Relaxed point defects in InGeO3 (P-31m)

Each is one defect in a periodic cell, named by the atoms that it adds and removes. Nearby atoms may have rearranged, and its site needn't be the most stable one. Unless it was free, the lattice is the bulk crystal's, which may come from another functional.

One interstitial H atom (Ge16HIn16O48, charge +1), loosely relaxed in r2SCAN:
81
Lattice="-5.3161 -9.2078 0 -10.6323 0 0 0 0 -11.9182" pbc="T T T"
In -10.605 -6.125 -11.914
In -5.297 -6.135 -11.898
In -10.612 -3.074 -11.898
In -5.288 -3.083 -11.912
O -11.497 -7.755 -10.761
O -14.094 -6.104 -10.766
O -8.779 -3.101 -10.763
O -6.182 -1.45 -10.764
O -3.602 -0.001 -10.756
O -6.174 -7.74 -10.724
O -8.803 -6.063 -10.748
O -11.582 -4.606 -10.744
O -6.266 -4.602 -10.744
O -3.488 -3.142 -10.743
O -0.855 -1.464 -10.732
O -8.917 -0.002 -10.565
Ge -5.293 0 -10.158
Ge -13.278 -4.617 -10.145
Ge -7.962 -4.59 -10.145
Ge -0.152 0 -10.031
H -8.388 -0.013 -9.752
Ge -7.981 -4.606 -7.731
Ge -2.665 -4.602 -7.731
Ge -5.324 -0.001 -7.741
Ge -0.039 -0.001 -7.651
O -12.454 -6.081 -7.154
O -9.79 -1.473 -7.152
O -7.054 0 -7.219
O -9.799 -7.744 -7.139
O -4.477 -7.738 -7.147
O -7.134 -6.078 -7.142
O -9.677 -4.6 -7.143
O -4.361 -4.607 -7.143
O -7.14 -3.13 -7.149
O -1.819 -3.132 -7.136
O -4.481 -1.467 -7.144
O -1.738 0 -7.12
In -13.295 -7.673 -5.966
In -10.647 -6.136 -5.977
In -5.324 -6.132 -5.957
In -10.639 -3.075 -5.956
In -5.329 -3.072 -5.976
In -7.98 -1.534 -5.965
In -7.994 -7.664 -5.947
In -2.679 -1.544 -5.946
O -11.491 -7.746 -4.803
O -6.166 -7.741 -4.784
O -8.843 -6.07 -4.787
O -3.513 -6.077 -4.783
O -11.605 -4.607 -4.792
O -6.289 -4.601 -4.793
O -8.83 -3.128 -4.778
O -3.528 -3.135 -4.781
O -6.173 -1.459 -4.807
O -0.847 -1.462 -4.789
O -8.941 0 -4.786
O -3.623 0 -4.776
Ge -5.317 -9.207 -4.189
Ge -7.984 -4.605 -4.203
Ge -2.668 -4.602 -4.203
Ge -5.322 0.001 -4.206
Ge -13.265 -4.576 -1.795
Ge -7.948 -4.634 -1.796
Ge -5.296 -0.001 -1.8
Ge -0.001 -0.001 -1.777
O -9.79 -7.741 -1.174
O -7.09 -6.093 -1.186
O -12.381 -6.043 -1.24
O -9.63 -4.592 -1.163
O -4.314 -4.616 -1.162
O -7.065 -3.169 -1.237
O -12.407 -3.118 -1.181
O -4.473 -1.471 -1.179
O -7.017 0 -1.231
O -1.686 0 -1.173
O -15.088 -7.789 -1.085
O -9.77 -1.425 -1.095
In -13.225 -7.626 -0.112
In -7.91 -1.583 -0.116
In -7.974 -7.666 -0.019
In -2.659 -1.542 -0.02

One interstitial H atom (Ge16HIn16O48, charge -1), loosely relaxed in r2SCAN:
81
Lattice="-5.3161 -9.2078 0 -10.6323 0 0 0 0 -11.9182" pbc="T T T"
In -10.568 -6.182 -11.912
In -5.311 -3.146 -11.912
In -7.887 -7.763 -11.809
In -5.284 -6.26 -11.811
O -14.144 -9.141 -10.892
O -8.759 -3.245 -10.866
O -0.963 -1.529 -10.891
O -11.458 -7.768 -10.783
O -3.494 -3.171 -10.783
O -6.041 -7.953 -10.745
O -8.785 -6.151 -10.668
O -14.061 -6.1 -10.745
O -6.229 -4.676 -10.67
O -11.561 -4.648 -10.749
O -6.144 -1.519 -10.75
O -3.637 -0.082 -10.744
Ge -13.26 -4.613 -10.16
Ge -5.326 -0.031 -10.16
Ge -7.947 -4.651 -10.134
Ge -10.44 -0.334 -10.096
H -9.702 -1.611 -9.539
Ge -10.663 -9.153 -7.738
Ge -5.382 -9.087 -7.737
Ge -8.005 -4.545 -7.72
Ge -2.688 -4.549 -7.737
O -12.353 -9.15 -7.126
O -7.072 -9.124 -7.075
O -9.822 -7.682 -7.132
O -4.505 -7.642 -7.075
O -12.472 -6.017 -7.131
O -7.163 -6.004 -7.098
O -9.702 -4.529 -7.129
O -4.382 -4.54 -7.131
O -7.17 -3.068 -7.129
O -1.843 -3.083 -7.127
O -4.498 -1.413 -7.131
O -9.859 -1.335 -6.995
In -10.666 -6.075 -5.963
In -5.35 -3.006 -5.962
In -13.326 -7.62 -5.946
In -8.008 -7.613 -5.919
In -5.347 -6.077 -5.919
In -10.663 -2.993 -5.936
In -8.02 -1.468 -5.937
In -2.682 -1.475 -5.949
O -8.974 -9.155 -4.777
O -11.509 -7.676 -4.772
O -8.866 -6.013 -4.765
O -3.529 -6.01 -4.777
O -11.624 -4.543 -4.781
O -6.305 -4.534 -4.764
O -3.542 -3.076 -4.772
O -6.198 -1.41 -4.781
O -14.259 -9.14 -4.727
O -6.195 -7.681 -4.731
O -8.845 -3.092 -4.746
O -0.9 -1.427 -4.728
Ge -5.339 -9.164 -4.163
Ge -10.664 -9.15 -4.182
Ge -7.998 -4.56 -4.152
Ge -2.688 -4.544 -4.182
Ge -13.3 -4.65 -1.788
Ge -10.632 -0.003 -1.773
Ge -5.272 -0.015 -1.788
Ge -7.947 -4.653 -1.735
O -7.041 -9.204 -1.274
O -4.458 -7.713 -1.274
O -12.37 -6.093 -1.248
O -9.662 -4.653 -1.193
O -12.439 -3.184 -1.237
O -7.089 -3.168 -1.193
O -9.777 -1.484 -1.198
O -4.489 -1.542 -1.249
O -6.973 -0.027 -1.239
O -9.709 -7.799 -1.139
O -7.113 -6.097 -1.085
O -4.341 -4.699 -1.14
In -13.25 -7.664 -0.113
In -2.689 -1.566 -0.113
In -10.639 -3.098 -0.025
In -7.947 -1.543 -0.027

One interstitial H atom (Ge16HIn16O48, atomic moments summing to 0.6 μB), loosely relaxed in r2SCAN:
81
Lattice="-5.3161 -9.2078 0 -10.6323 0 0 0 0 -11.9182" pbc="T T T"
In -7.959 -7.684 -11.892
In -5.313 -6.157 -11.892
In -10.621 -6.141 -11.917
In -5.318 -3.08 -11.916
O -14.235 -9.191 -10.792
O -11.59 -4.599 -10.754
O -8.818 -3.142 -10.771
O -6.169 -1.469 -10.754
O -0.869 -1.474 -10.792
O -6.14 -7.779 -10.737
O -11.483 -7.736 -10.746
O -14.122 -6.068 -10.743
O -8.816 -6.077 -10.729
O -6.276 -4.611 -10.728
O -3.506 -3.131 -10.746
O -3.63 -0.011 -10.742
Ge -13.283 -4.595 -10.149
Ge -7.974 -4.604 -10.143
Ge -10.597 -0.058 -10.137
Ge -5.326 -0.001 -10.149
H -9.627 -1.735 -9.294
Ge -10.643 -9.194 -7.735
Ge -5.333 -9.178 -7.716
Ge -7.986 -4.583 -7.728
Ge -2.663 -4.587 -7.735
O -12.337 -9.195 -7.129
O -7.028 -9.187 -7.131
O -9.798 -7.723 -7.139
O -4.477 -7.714 -7.131
O -12.451 -6.059 -7.14
O -7.136 -6.054 -7.139
O -9.68 -4.578 -7.13
O -4.36 -4.583 -7.14
O -7.143 -3.113 -7.13
O -1.816 -3.121 -7.129
O -4.474 -1.453 -7.14
O -9.802 -1.437 -7.091
In -13.298 -7.657 -5.955
In -7.988 -7.653 -5.959
In -10.644 -6.121 -5.962
In -5.325 -6.116 -5.959
In -5.324 -3.049 -5.962
In -2.668 -1.52 -5.954
In -10.644 -3.053 -5.937
In -7.982 -1.515 -5.937
O -14.26 -9.185 -4.771
O -8.943 -9.19 -4.786
O -11.487 -7.721 -4.778
O -6.175 -7.719 -4.786
O -8.833 -6.054 -4.785
O -3.517 -6.058 -4.786
O -11.607 -4.593 -4.777
O -6.287 -4.584 -4.785
O -8.83 -3.12 -4.762
O -3.517 -3.12 -4.778
O -6.166 -1.452 -4.777
O -0.863 -1.45 -4.771
Ge -10.635 -9.189 -4.186
Ge -5.327 -9.187 -4.184
Ge -7.979 -4.593 -4.18
Ge -2.672 -4.592 -4.186
Ge -10.623 -9.201 -1.78
Ge -5.323 -9.194 -1.776
Ge -7.966 -4.618 -1.77
Ge -2.668 -4.608 -1.78
O -12.321 -9.197 -1.198
O -7.023 -9.2 -1.199
O -9.77 -7.745 -1.165
O -4.468 -7.724 -1.2
O -12.427 -6.067 -1.196
O -7.121 -6.079 -1.16
O -9.664 -4.612 -1.181
O -4.355 -4.618 -1.165
O -7.121 -3.145 -1.181
O -1.822 -3.135 -1.198
O -9.785 -1.464 -1.202
O -4.479 -1.479 -1.195
In -13.283 -7.658 -0.029
In -10.641 -3.071 -0.036
In -7.967 -1.528 -0.036
In -2.673 -1.533 -0.028
